Relaxed structures from a DFT study of Bi on As's site at the coherent twin boundary on (111) in BAs (F-43m); a rotation twin

They can include metastable forms, forms that only their symmetry keeps from distorting, and reference structures, such as a clean host or a free molecule. Many lattices were held, and may come from another functional. Learned potentials proposed many of the starting structures, and made any amorphous part.

A periodic cell with the fault and a point defect at one site (143 As, 144 B and 1 Bi atoms), relaxed in r2SCAN:
288
Lattice="10.1538 -5.8623 0 0 11.7246 0 0 0 33.2042" pbc="T T T"
As 5.077 -2.93 2.047
As 8.462 -2.933 2.048
As 3.385 -0.018 2.006
As 6.772 -0.002 2.048
As 1.677 2.939 2.006
As 5.092 2.939 2.006
As 8.461 2.93 2.048
As 0.001 5.861 2.048
As 3.384 5.865 2.048
As 6.768 5.861 2.048
As 10.15 5.86 2.048
As 1.692 8.794 2.048
B 3.384 1.954 2.55
B 6.769 -3.909 2.741
B 1.689 -0.975 2.74
B 5.081 -0.975 2.74
B 8.465 -0.98 2.743
B 0 1.949 2.741
B 6.769 1.949 2.741
B 1.696 4.887 2.741
B 5.073 4.886 2.74
B 8.458 4.883 2.743
B 0 7.816 2.742
B 3.384 7.82 2.742
As 10.111 -3.919 4.823
As 5.106 -1.009 4.823
As 8.467 -0.982 4.818
As 6.811 1.944 4.823
Bi 3.384 1.954 4.815
As 1.679 4.926 4.823
As 5.089 4.926 4.823
As 8.455 4.881 4.818
As 0 7.816 4.819
As 3.384 7.823 4.818
As 6.769 7.815 4.819
As 1.662 10.715 4.823
B 3.385 -1.95 5.513
B 6.789 -1.976 5.511
B 8.49 0.97 5.511
B 0.004 3.905 5.513
B 6.765 3.906 5.514
B 10.134 3.886 5.511
B 8.433 6.832 5.511
B 1.684 6.867 5.511
B 5.085 6.867 5.511
B 1.539 0.888 5.572
B 5.23 0.888 5.572
B 3.384 4.085 5.572
As 6.774 -1.957 7.587
As 10.152 -1.954 7.586
As 1.662 0.96 7.613
As 5.106 0.96 7.612
As 8.467 0.973 7.587
As 3.384 3.942 7.612
As 6.77 3.909 7.586
As 10.148 3.905 7.587
As 1.691 6.845 7.587
As 5.076 6.845 7.587
As 8.456 6.836 7.587
As 3.384 9.769 7.586
B 5.08 -2.929 8.28
B 8.462 -2.936 8.28
B 3.384 -0.003 8.274
B 6.787 -0.01 8.304
B 1.69 2.933 8.274
B 5.079 2.932 8.274
B 8.461 2.927 8.28
B 0.004 5.863 8.28
B 3.384 5.883 8.304
B 6.765 5.863 8.28
B 10.136 5.852 8.304
B 1.689 8.796 8.28
As 5.078 -2.929 10.375
As 8.462 -2.934 10.375
As 3.385 -0.001 10.37
As 6.779 -0.006 10.387
As 1.692 2.931 10.371
As 5.077 2.931 10.37
As 8.46 2.928 10.375
As 0.003 5.862 10.375
As 3.384 5.873 10.387
As 6.766 5.862 10.375
As 10.144 5.856 10.387
As 1.691 8.795 10.375
B 3.384 -1.953 11.068
B 6.771 -1.958 11.075
B 1.69 0.975 11.067
B 5.079 0.976 11.067
B 8.466 0.976 11.075
B 0 3.907 11.068
B 3.384 3.91 11.067
B 6.768 3.907 11.068
B 10.151 3.904 11.075
B 1.69 6.843 11.075
B 5.078 6.843 11.075
B 8.457 6.838 11.075
As 3.385 -1.953 13.136
As 6.77 -1.957 13.141
As 1.692 0.977 13.136
As 5.077 0.977 13.136
As 8.464 0.977 13.141
As 0.001 3.907 13.136
As 3.384 3.908 13.136
As 6.768 3.907 13.136
As 10.153 3.906 13.141
As 1.691 6.841 13.141
As 5.078 6.841 13.141
As 8.459 6.839 13.141
B 6.769 -3.909 13.832
B 1.692 -0.978 13.826
B 5.077 -0.977 13.826
B 8.463 -0.978 13.828
B -0.001 1.953 13.826
B 3.384 1.954 13.825
B 6.769 1.953 13.826
B 1.692 4.885 13.826
B 5.076 4.885 13.826
B 8.46 4.884 13.828
B 0 7.816 13.832
B 3.384 7.818 13.828
As 6.769 -3.908 15.9
As 1.692 -0.977 15.897
As 5.077 -0.977 15.897
As 8.462 -0.978 15.898
As 0 1.954 15.897
As 3.384 1.954 15.896
As 6.769 1.954 15.897
As 1.692 4.885 15.897
As 5.077 4.885 15.897
As 8.461 4.885 15.898
As 0 7.816 15.9
As 3.384 7.817 15.898
B 5.077 -2.931 16.588
B 8.462 -2.932 16.588
B -0.001 -0.001 16.587
B 3.384 0 16.587
B 6.769 -0.001 16.587
B 1.692 2.931 16.587
B 5.076 2.931 16.587
B 8.461 2.931 16.588
B 0 5.862 16.588
B 3.384 5.862 16.587
B 6.768 5.862 16.588
B 1.692 8.793 16.588
As 5.077 -2.931 18.658
As 8.462 -2.932 18.658
As 0 0 18.658
As 3.385 -0.001 18.658
As 6.769 -0.001 18.657
As 1.692 2.931 18.658
As 5.077 2.931 18.658
As 8.461 2.931 18.658
As 0 5.861 18.659
As 3.385 5.862 18.658
As 6.769 5.861 18.659
As 1.692 8.793 18.658
B 8.461 -4.886 19.348
B 3.384 -1.955 19.348
B 6.769 -1.955 19.347
B 1.692 0.976 19.347
B 5.077 0.976 19.347
B 8.461 0.976 19.347
B 0 3.907 19.348
B 3.384 3.907 19.347
B 6.769 3.908 19.348
B 1.692 6.839 19.348
B 5.076 6.839 19.348
B 0 9.77 19.348
As 8.461 -4.886 21.418
As 3.385 -1.954 21.418
As 6.769 -1.955 21.418
As 1.692 0.977 21.418
As 5.077 0.977 21.418
As 8.461 0.977 21.418
As 0 3.908 21.418
As 3.385 3.907 21.418
As 6.769 3.908 21.418
As 1.692 6.839 21.418
As 5.077 6.839 21.418
As 0 9.77 21.418
B 6.769 -3.909 22.108
B 1.692 -0.978 22.107
B 5.077 -0.978 22.107
B 8.461 -0.978 22.107
B 0 1.954 22.107
B 3.384 1.954 22.108
B 6.769 1.954 22.107
B 1.692 4.885 22.107
B 5.077 4.885 22.107
B 8.461 4.885 22.107
B 0 7.816 22.107
B 3.384 7.816 22.107
As 6.769 -3.909 24.177
As 1.692 -0.977 24.177
As 5.077 -0.977 24.176
As 8.461 -0.977 24.177
As 0 1.954 24.177
As 3.385 1.954 24.177
As 6.769 1.954 24.177
As 1.692 4.885 24.177
As 5.077 4.885 24.177
As 8.462 4.885 24.177
As 0 7.816 24.177
As 3.385 7.816 24.177
B 5.077 -2.932 24.867
B 8.461 -2.932 24.867
B 0 0 24.867
B 3.384 0 24.868
B 6.769 0 24.867
B 1.692 2.931 24.868
B 5.077 2.931 24.868
B 8.461 2.931 24.867
B 0 5.862 24.867
B 3.384 5.862 24.867
B 6.769 5.862 24.867
B 1.692 8.793 24.867
As 8.461 -2.931 26.96
As 0.001 0 26.958
As 3.384 -0.001 26.96
As 6.768 0 26.958
As 1.692 2.931 26.96
As 5.077 2.931 26.96
As 8.462 2.931 26.96
As -0.001 5.862 26.959
As 3.384 5.861 26.958
As 6.77 5.862 26.96
As 1.692 8.792 26.959
As 5.077 8.792 26.959
B 6.769 -3.908 27.655
B 1.692 -0.978 27.654
B 5.077 -0.978 27.654
B 8.46 -0.976 27.653
B -0.001 1.954 27.654
B 3.385 1.954 27.655
B 6.77 1.954 27.654
B 1.692 4.886 27.654
B 5.077 4.886 27.654
B 8.464 4.886 27.653
B 0 7.816 27.655
B 3.385 7.814 27.652
As 6.769 -3.909 29.724
As 10.153 -3.908 29.721
As 5.077 -0.979 29.721
As 8.458 -0.976 29.719
As 3.385 1.954 29.723
As 6.77 1.954 29.721
As 1.691 4.885 29.721
As 5.078 4.886 29.721
As 8.465 4.887 29.719
As 0 7.816 29.724
As 3.384 7.812 29.718
As 1.692 10.745 29.721
B 8.462 -4.885 30.413
B 6.769 -1.955 30.413
B 10.148 -1.951 30.404
B 1.691 0.976 30.41
B 5.079 0.976 30.41
B 8.461 0.977 30.413
B 3.385 3.91 30.41
B 6.775 3.911 30.404
B 1.692 6.839 30.413
B 5.077 6.839 30.413
B 0.001 9.77 30.413
B 3.385 9.763 30.404
As 8.462 -4.886 32.486
As 6.768 -1.955 32.486
As 10.145 -1.95 32.47
As 1.69 0.975 32.48
As 5.079 0.975 32.48
As 8.461 0.977 32.486
As 3.384 3.91 32.48
As 6.778 3.913 32.47
As 1.691 6.838 32.486
As 5.078 6.838 32.486
As 0.001 9.769 32.487
As 3.385 9.76 32.47
B 8.461 -2.931 33.176
B 3.385 -0.019 33.15
B 6.77 -0.001 33.177
B 1.676 2.94 33.15
B 5.094 2.94 33.15
B 8.462 2.931 33.176
B -0.001 5.862 33.176
B 3.385 5.863 33.177
B 6.77 5.862 33.176
B 1.693 8.792 33.176
B 5.076 8.792 33.176
B 0 11.724 33.177

A periodic cell with the fault and a point defect at one site (143 As, 144 B and 1 Bi atoms), relaxed in r2SCAN:
288
Lattice="10.1538 -5.8623 0 0 11.7246 0 0 0 33.2042" pbc="T T T"
As 5.077 -2.931 2.05
As 8.462 -2.932 2.05
As 8.461 2.931 2.05
As 0 5.862 2.05
As 6.769 5.862 2.05
As 1.693 8.793 2.05
As 0 0 2.05
As 3.385 0 2.051
As 6.769 0 2.05
As 1.692 2.931 2.051
As 5.077 2.931 2.051
As 3.385 5.862 2.05
B 6.769 -3.909 2.738
B 1.693 -0.977 2.74
B 5.077 -0.977 2.74
B 8.462 -0.977 2.739
B 0 1.954 2.74
B 3.385 1.954 2.74
B 6.769 1.954 2.74
B 1.692 4.885 2.74
B 5.077 4.885 2.74
B 8.462 4.885 2.739
B 0 7.816 2.738
B 3.385 7.816 2.739
As 6.769 -3.908 4.808
As 1.692 -0.977 4.811
As 5.077 -0.977 4.811
As 8.461 -0.977 4.81
As 0 1.954 4.811
As 3.385 1.954 4.811
As 6.769 1.954 4.811
As 1.692 4.886 4.811
As 5.077 4.886 4.811
As 8.462 4.885 4.81
As 0 7.817 4.808
As 3.385 7.817 4.81
B 8.46 -4.885 5.498
B 3.385 -1.954 5.5
B 6.77 -1.955 5.499
B 1.692 0.977 5.5
B 5.077 0.977 5.5
B 8.463 0.978 5.498
B 0 3.909 5.5
B 3.385 3.909 5.5
B 6.77 3.909 5.5
B 1.691 6.841 5.498
B 5.078 6.841 5.499
B 0 9.769 5.498
As 8.459 -4.884 7.567
As 3.385 -1.954 7.57
As 6.77 -1.956 7.567
As 1.691 0.977 7.57
As 5.078 0.977 7.57
As 8.464 0.978 7.567
As -0.001 3.909 7.57
As 3.385 3.91 7.57
As 6.77 3.909 7.57
As 1.691 6.842 7.567
As 5.078 6.842 7.567
As -0.001 9.769 7.567
B 5.078 -2.93 8.262
B 8.462 -2.931 8.262
B 3.385 -0.001 8.259
B 6.775 -0.002 8.253
B 1.691 2.933 8.259
B 5.079 2.933 8.259
B 8.462 2.931 8.262
B 0.001 5.863 8.262
B 3.385 5.869 8.253
B 6.769 5.863 8.262
B 10.148 5.86 8.253
B 1.692 8.795 8.262
As 6.779 -0.005 10.341
As 3.385 5.874 10.341
As 10.144 5.858 10.341
As 5.078 -2.93 10.357
As 8.462 -2.932 10.357
As 3.385 -0.002 10.351
As 1.69 2.934 10.351
As 5.08 2.934 10.351
As 8.462 2.931 10.357
As 0.001 5.864 10.357
As 6.768 5.864 10.357
As 1.691 8.795 10.357
B 1.676 0.968 11.026
B 5.094 0.968 11.026
B 3.385 3.928 11.026
B 8.461 -4.885 11.052
B 3.385 -1.955 11.052
B 6.77 -1.954 11.052
B 10.153 -1.953 11.052
B 8.462 0.977 11.052
B 6.77 3.91 11.052
B 10.153 3.909 11.052
B 1.692 6.841 11.052
B 5.077 6.841 11.052
As 8.462 -4.884 13.124
As 6.769 -1.953 13.124
As 10.151 -1.952 13.124
As 1.677 0.969 13.083
As 5.093 0.969 13.083
As 8.461 0.978 13.124
As 3.385 3.927 13.083
As 6.772 3.91 13.124
As 1.692 6.839 13.124
As 5.077 6.839 13.124
As 0.001 9.771 13.124
As 3.385 9.768 13.124
B 3.385 1.955 13.627
B 6.769 -3.908 13.818
B 1.696 -0.979 13.816
B 5.073 -0.979 13.816
B 8.458 -0.975 13.818
B 0 1.959 13.816
B 6.769 1.959 13.816
B 1.689 4.884 13.816
B 5.081 4.884 13.816
B 8.465 4.888 13.818
B 0 7.817 13.817
B 3.385 7.814 13.818
As 6.769 -3.908 15.894
As 10.112 -3.898 15.899
As 5.09 -1.018 15.899
As 8.455 -0.973 15.893
Bi 3.385 1.954 15.892
As 6.812 1.964 15.899
As 1.663 4.917 15.898
As 5.107 4.917 15.899
As 8.469 4.89 15.893
As 0 7.817 15.894
As 3.385 7.809 15.893
As 1.68 10.706 15.899
B 8.433 -2.924 16.586
B 3.385 -0.177 16.649
B 0.004 0.003 16.589
B 6.766 0.003 16.589
B 10.134 0.021 16.586
B 8.49 2.938 16.586
B 1.539 3.02 16.649
B 5.231 3.02 16.649
B 3.385 5.858 16.589
B 6.789 5.883 16.586
B 1.684 8.766 16.586
B 5.085 8.766 16.587
As 8.457 -2.929 18.665
As -0.001 -0.001 18.662
As 3.385 -0.034 18.692
As 6.771 -0.001 18.662
As 10.149 0.003 18.665
As 1.663 2.948 18.692
As 5.107 2.948 18.692
As 8.467 2.934 18.665
As 3.385 5.864 18.662
As 6.775 5.865 18.665
As 1.693 8.788 18.665
As 5.078 8.787 18.665
B 8.463 -4.883 19.355
B 6.766 -1.955 19.355
B 10.136 -1.944 19.38
B 1.69 0.975 19.351
B 5.08 0.975 19.351
B 8.461 0.98 19.355
B 3.385 3.911 19.351
B 6.787 3.918 19.381
B 1.69 6.837 19.355
B 5.079 6.837 19.355
B 3.385 9.75 19.381
B 0.003 9.77 19.355
As 8.463 -4.885 21.428
As 6.768 -1.954 21.428
As 10.144 -1.949 21.442
As 1.692 0.976 21.426
As 5.078 0.976 21.426
As 8.461 0.978 21.428
As 3.385 3.908 21.426
As 6.78 3.914 21.442
As 1.692 6.837 21.428
As 5.078 6.837 21.428
As 0.002 9.77 21.428
As 3.385 9.758 21.442
B 6.77 -3.909 22.117
B 5.076 -0.979 22.119
B 8.455 -0.974 22.126
B -0.001 1.955 22.119
B 3.385 1.953 22.114
B 6.77 1.955 22.119
B 1.691 4.885 22.119
B 5.079 4.885 22.119
B 8.469 4.888 22.126
B 0 7.816 22.117
B 3.385 7.808 22.126
B 1.693 10.745 22.119
As 6.77 -3.909 24.187
As 1.693 -0.978 24.189
As 5.077 -0.978 24.189
As 8.458 -0.976 24.192
As 0.001 1.953 24.189
As 3.385 1.953 24.186
As 6.77 1.953 24.189
As 1.693 4.884 24.189
As 5.077 4.884 24.189
As 8.466 4.886 24.192
As 0 7.815 24.187
As 3.385 7.811 24.192
B 8.461 -2.932 24.879
B 0.002 0 24.883
B 3.385 -0.001 24.878
B 6.768 0 24.883
B 1.693 2.93 24.878
B 5.077 2.93 24.878
B 8.462 2.93 24.879
B 0 5.861 24.879
B 3.385 5.859 24.883
B 6.77 5.861 24.879
B 1.693 8.791 24.879
B 5.077 8.791 24.879
As 8.462 -2.933 26.971
As 0.001 -0.001 26.974
As 3.385 -0.001 26.971
As 6.768 -0.001 26.974
As 1.693 2.929 26.971
As 5.077 2.929 26.971
As 8.462 2.929 26.971
As 0 5.861 26.972
As 3.385 5.86 26.974
As 6.769 5.861 26.972
As 1.692 8.792 26.972
As 5.077 8.792 26.971
B 1.693 -0.979 27.667
B 5.077 -0.979 27.667
B 8.462 -0.979 27.666
B 0.001 1.953 27.667
B 3.385 1.953 27.666
B 6.769 1.953 27.667
B 1.692 4.883 27.667
B 5.078 4.883 27.667
B 8.462 4.884 27.666
B 0 7.815 27.667
B 3.385 7.815 27.666
B 6.77 7.815 27.667
As 5.077 -0.979 29.734
As 8.462 -0.979 29.734
As 0 1.953 29.734
As 3.385 1.953 29.734
As 6.769 1.953 29.734
As 1.692 4.884 29.734
As 5.077 4.884 29.734
As 8.461 4.884 29.734
As 0 7.815 29.734
As 3.385 7.815 29.734
As 6.769 7.815 29.734
As 1.693 10.746 29.734
B 6.769 -1.955 30.423
B 1.693 0.976 30.423
B 5.077 0.976 30.423
B 8.462 0.976 30.423
B 0 3.907 30.424
B 3.385 3.907 30.423
B 6.769 3.907 30.424
B 1.693 6.838 30.423
B 5.077 6.838 30.423
B 8.462 6.838 30.423
B 0 9.769 30.423
B 3.385 9.769 30.424
As 8.462 -4.886 32.494
As 3.385 -1.955 32.494
As 6.769 -1.955 32.494
As 1.692 0.976 32.494
As 5.077 0.976 32.494
As 8.462 0.976 32.494
As 0 3.907 32.494
As 3.385 3.907 32.494
As 6.769 3.907 32.494
As 1.692 6.838 32.494
As 5.077 6.838 32.494
As 0 9.769 32.494
B 5.077 -2.932 33.183
B 8.462 -2.932 33.183
B 0 -0.001 33.183
B 3.385 -0.001 33.184
B 6.769 -0.001 33.183
B 1.693 2.93 33.184
B 5.077 2.93 33.184
B 8.462 2.93 33.183
B 0 5.861 33.183
B 3.385 5.861 33.184
B 6.769 5.861 33.183
B 1.693 8.793 33.183

A periodic cell with the fault and a point defect at one site (143 As, 144 B and 1 Bi atoms), relaxed in r2SCAN:
288
Lattice="10.1538 -5.8623 0 0 11.7246 0 0 0 33.2042" pbc="T T T"
As 5.084 -2.935 2.055
As 8.449 -2.89 2.06
Bi 0 0 2.052
As 3.427 -0.01 2.06
As 6.77 0 2.055
As 5.071 2.927 2.054
As 8.432 2.899 2.06
As 1.706 2.973 2.06
As 0.001 5.869 2.055
As 3.385 5.862 2.055
As 6.728 5.852 2.06
As 1.722 8.762 2.06
B 5.106 -0.984 2.748
B 8.454 -0.95 2.748
B 6.75 1.933 2.748
B 1.701 4.913 2.748
B 5.049 4.879 2.748
B 3.405 7.795 2.748
B 6.773 -3.911 2.75
B 1.846 -1.066 2.81
B 3.381 1.952 2.75
B 0.001 2.131 2.81
B 8.309 4.797 2.81
B 0 7.821 2.75
As 6.768 -3.908 4.823
As 5.082 -0.98 4.826
As 8.462 -0.971 4.826
As 3.386 1.955 4.823
As 6.765 1.951 4.826
As 1.693 4.891 4.826
As 5.072 4.882 4.826
As 0 7.815 4.823
As 3.39 7.813 4.826
As 1.722 -0.994 4.853
As 0 1.988 4.853
As 8.432 4.868 4.853
B 8.459 -4.883 5.512
B 3.403 -1.964 5.541
B 6.773 -1.953 5.516
B 1.696 0.979 5.512
B 5.077 0.974 5.516
B 8.46 0.979 5.517
B 0.001 3.929 5.541
B 3.382 3.909 5.516
B 6.752 3.898 5.541
B 1.695 6.842 5.516
B 5.078 6.836 5.516
B 0.001 9.767 5.512
As 8.461 -4.885 7.586
As 3.396 -1.96 7.601
As 6.772 -1.955 7.588
As 1.693 0.977 7.586
As 5.076 0.976 7.588
As 8.461 0.979 7.588
As 0 3.92 7.601
As 3.383 3.908 7.588
As 6.759 3.902 7.601
As 1.693 6.841 7.588
As 5.079 6.838 7.588
As 0 9.77 7.586
B 5.084 -2.935 8.287
B 8.463 -2.929 8.28
B 0.001 0 8.275
B 3.386 -0.002 8.28
B 6.77 0 8.279
B 1.692 2.933 8.28
B 5.071 2.927 8.287
B 8.46 2.931 8.28
B 0.001 5.87 8.287
B 3.385 5.862 8.279
B 6.769 5.861 8.28
B 1.695 8.794 8.28
As 5.081 -2.933 10.377
As 8.462 -2.931 10.373
As 0.001 0 10.37
As 3.385 0 10.373
As 6.77 0 10.372
As 1.693 2.931 10.373
As 5.074 2.929 10.377
As 8.462 2.931 10.373
As 0.001 5.866 10.377
As 3.385 5.862 10.372
As 6.77 5.862 10.373
As 1.693 8.794 10.373
B 8.462 -4.886 11.067
B 3.386 -1.955 11.067
B 6.771 -1.954 11.069
B 1.692 0.977 11.067
B 5.077 0.976 11.069
B 8.461 0.978 11.069
B 0 3.909 11.067
B 3.384 3.909 11.069
B 6.769 3.908 11.067
B 1.694 6.84 11.069
B 5.078 6.838 11.069
B 0 9.771 11.066
As 8.462 -4.885 13.134
As 3.385 -1.954 13.135
As 6.77 -1.953 13.136
As 1.692 0.977 13.134
As 5.077 0.977 13.136
As 8.461 0.978 13.136
As 0 3.909 13.135
As 3.384 3.909 13.136
As 6.77 3.908 13.135
As 1.693 6.84 13.136
As 5.077 6.839 13.136
As 0 9.771 13.134
B 6.77 -3.908 13.824
B 1.693 -0.977 13.824
B 5.077 -0.977 13.825
B 8.462 -0.977 13.825
B 0 1.954 13.824
B 3.385 1.954 13.824
B 6.769 1.954 13.825
B 1.692 4.886 13.825
B 5.077 4.885 13.825
B 8.462 4.885 13.824
B 0 7.817 13.824
B 3.385 7.817 13.825
As 6.77 -3.908 15.895
As 1.693 -0.977 15.895
As 5.077 -0.977 15.895
As 8.462 -0.977 15.895
As 0 1.954 15.895
As 3.385 1.954 15.895
As 6.77 1.955 15.895
As 1.693 4.886 15.895
As 5.077 4.886 15.895
As 8.462 4.886 15.895
As 0.001 7.817 15.895
As 3.385 7.817 15.895
B 5.077 -2.931 16.585
B 8.462 -2.931 16.585
B 0 0 16.584
B 3.385 0 16.584
B 6.77 0 16.584
B 1.692 2.931 16.584
B 5.077 2.931 16.584
B 8.462 2.932 16.584
B 0 5.863 16.585
B 3.385 5.863 16.584
B 6.77 5.863 16.584
B 1.693 8.794 16.584
As 5.077 -2.93 18.655
As 8.462 -2.931 18.655
As 0 0.001 18.655
As 3.385 0.001 18.655
As 6.77 0.001 18.655
As 1.693 2.932 18.655
As 5.077 2.932 18.655
As 8.462 2.932 18.655
As 0 5.863 18.655
As 3.385 5.863 18.655
As 6.77 5.863 18.655
As 1.693 8.794 18.655
B 8.462 -4.885 19.345
B 3.385 -1.954 19.345
B 6.769 -1.954 19.345
B 1.692 0.978 19.345
B 5.077 0.978 19.344
B 8.462 0.978 19.344
B 0 3.909 19.345
B 3.385 3.909 19.344
B 6.769 3.909 19.345
B 1.692 6.84 19.344
B 5.077 6.84 19.344
B 0 9.771 19.345
As 8.462 -4.885 21.416
As 3.385 -1.953 21.416
As 6.769 -1.954 21.415
As 1.693 0.978 21.416
As 5.077 0.978 21.415
As 8.462 0.978 21.415
As 0 3.909 21.416
As 3.385 3.909 21.415
As 6.77 3.909 21.416
As 1.692 6.84 21.415
As 5.077 6.84 21.415
As 0 9.771 21.416
B 6.769 -3.908 22.105
B 1.692 -0.976 22.105
B 5.077 -0.976 22.104
B 8.461 -0.977 22.104
B 0 1.955 22.105
B 3.385 1.955 22.105
B 6.77 1.954 22.104
B 1.693 4.886 22.104
B 5.077 4.886 22.104
B 8.462 4.886 22.105
B 0 7.817 22.105
B 3.384 7.817 22.104
As 6.769 -3.907 24.174
As 1.693 -0.976 24.175
As 5.077 -0.976 24.173
As 8.461 -0.977 24.173
As 0 1.955 24.175
As 3.386 1.955 24.174
As 6.77 1.954 24.173
As 1.693 4.886 24.173
As 5.077 4.887 24.173
As 8.462 4.886 24.175
As 0 7.816 24.174
As 3.384 7.817 24.173
B 5.075 -2.929 24.863
B 8.461 -2.93 24.864
B 0 0 24.866
B 3.385 0.001 24.864
B 6.769 0.001 24.866
B 1.693 2.932 24.864
B 5.079 2.933 24.863
B 8.461 2.931 24.864
B 0 5.861 24.863
B 3.385 5.863 24.866
B 6.769 5.863 24.864
B 1.693 8.793 24.864
As 5.073 -2.929 26.954
As 8.46 -2.93 26.956
As 0 0 26.959
As 3.386 0.001 26.956
As 6.769 0 26.959
As 1.694 2.932 26.956
As 5.081 2.934 26.954
As 8.462 2.93 26.956
As 0 5.859 26.954
As 3.385 5.863 26.959
As 6.768 5.864 26.956
As 1.692 8.792 26.956
B 6.764 -3.904 27.645
B 3.391 1.958 27.645
B 0 7.81 27.645
B 1.694 -0.977 27.651
B 5.077 -0.976 27.654
B 8.461 -0.977 27.654
B 0 1.957 27.651
B 6.77 1.955 27.654
B 1.693 4.886 27.654
B 5.077 4.886 27.654
B 8.46 4.885 27.651
B 3.384 7.817 27.654
As 6.76 -3.903 29.708
As 1.695 -0.978 29.718
As 5.077 -0.976 29.724
As 8.461 -0.977 29.724
As 0 1.957 29.718
As 3.394 1.96 29.708
As 6.77 1.954 29.724
As 1.693 4.885 29.724
As 5.077 4.886 29.724
As 8.459 4.884 29.718
As 0 7.806 29.708
As 3.384 7.816 29.724
B 8.445 -4.875 30.387
B 3.386 -1.954 30.414
B 6.769 -1.954 30.413
B 1.709 0.987 30.387
B 5.078 0.978 30.413
B 8.462 0.976 30.413
B 0 3.91 30.414
B 3.386 3.909 30.413
B 6.768 3.908 30.414
B 1.692 6.839 30.413
B 5.077 6.84 30.413
B 0 9.752 30.387
As 8.446 -4.876 32.447
As 1.709 0.986 32.447
As 0 9.752 32.447
As 3.388 -1.956 32.489
As 6.77 -1.954 32.489
As 5.077 0.976 32.489
As 8.462 0.978 32.489
As 0 3.912 32.489
As 3.384 3.908 32.489
As 6.767 3.906 32.489
As 1.693 6.84 32.489
As 5.078 6.839 32.489
B 0.001 0 32.991
B 5.08 -2.933 33.183
B 8.466 -2.929 33.182
B 3.385 -0.004 33.182
B 6.77 0 33.183
B 1.689 2.933 33.181
B 5.074 2.929 33.183
B 8.458 2.933 33.182
B 0.001 5.866 33.183
B 3.385 5.862 33.183
B 6.77 5.858 33.182
B 1.696 8.796 33.182
